Relaxed crystal structures

Ti3Ni2In (P4/mmm), relaxed in r2SCAN:
{"group": "P4/mmm", "cell": {"a": 2.944, "c": 10.656}, "sites": [["Ti", "1a", 0, 0, 0], ["Ti", "2g", 0, 0, 0.2916], ["Ni", "2h", 0.5, 0.5, 0.1299], ["In", "1d", 0.5, 0.5, 0.5]]}

Ti4Mn2Si5 (Ibam), relaxed in r2SCAN:
{"group": "Ibam", "cell": {"a": 7.705, "b": 15.984, "c": 4.924}, "sites": [["Ti", "8j", 0.1089, 0.1408, 0], ["Ti", "8j", 0.245, 0.4358, 0], ["Mn", "8g", 0, 0.3084, 0.25], ["Si", "4a", 0, 0, 0.25], ["Si", "8j", 0.0838, 0.5682, 0], ["Si", "8j", 0.204, 0.7827, 0]]}

Ti4MnPd3 (P4/mmm), relaxed in r2SCAN:
{"group": "P4/mmm", "cell": {"a": 2.933, "c": 13.895}, "sites": [["Ti", "2g", 0, 0, 0.1037], ["Ti", "2g", 0, 0, 0.367], ["Mn", "1c", 0.5, 0.5, 0], ["Pd", "1d", 0.5, 0.5, 0.5], ["Pd", "2h", 0.5, 0.5, 0.2309]]}

HfZrTi10 (P-6m2), relaxed in r2SCAN:
{"group": "P-6m2", "cell": {"a": 2.987, "c": 28.353}, "sites": [["Zr", "1a", 0, 0, 0], ["Hf", "1b", 0, 0, 0.5], ["Ti", "2h", "1/3", "2/3", 0.0908], ["Ti", "2g", 0, 0, 0.1702], ["Ti", "2h", "1/3", "2/3", 0.2515], ["Ti", "2g", 0, 0, 0.3321], ["Ti", "2h", "1/3", "2/3", 0.4124]]}

TiCo6Ni (Fm-3m), relaxed in r2SCAN:
{"group": "Fm-3m", "cell": {"a": 7.115}, "sites": [["Ti", "4a", 0, 0, 0], ["Ni", "4b", 0.5, 0.5, 0.5], ["Co", "24d", 0, 0.25, 0.25]]}
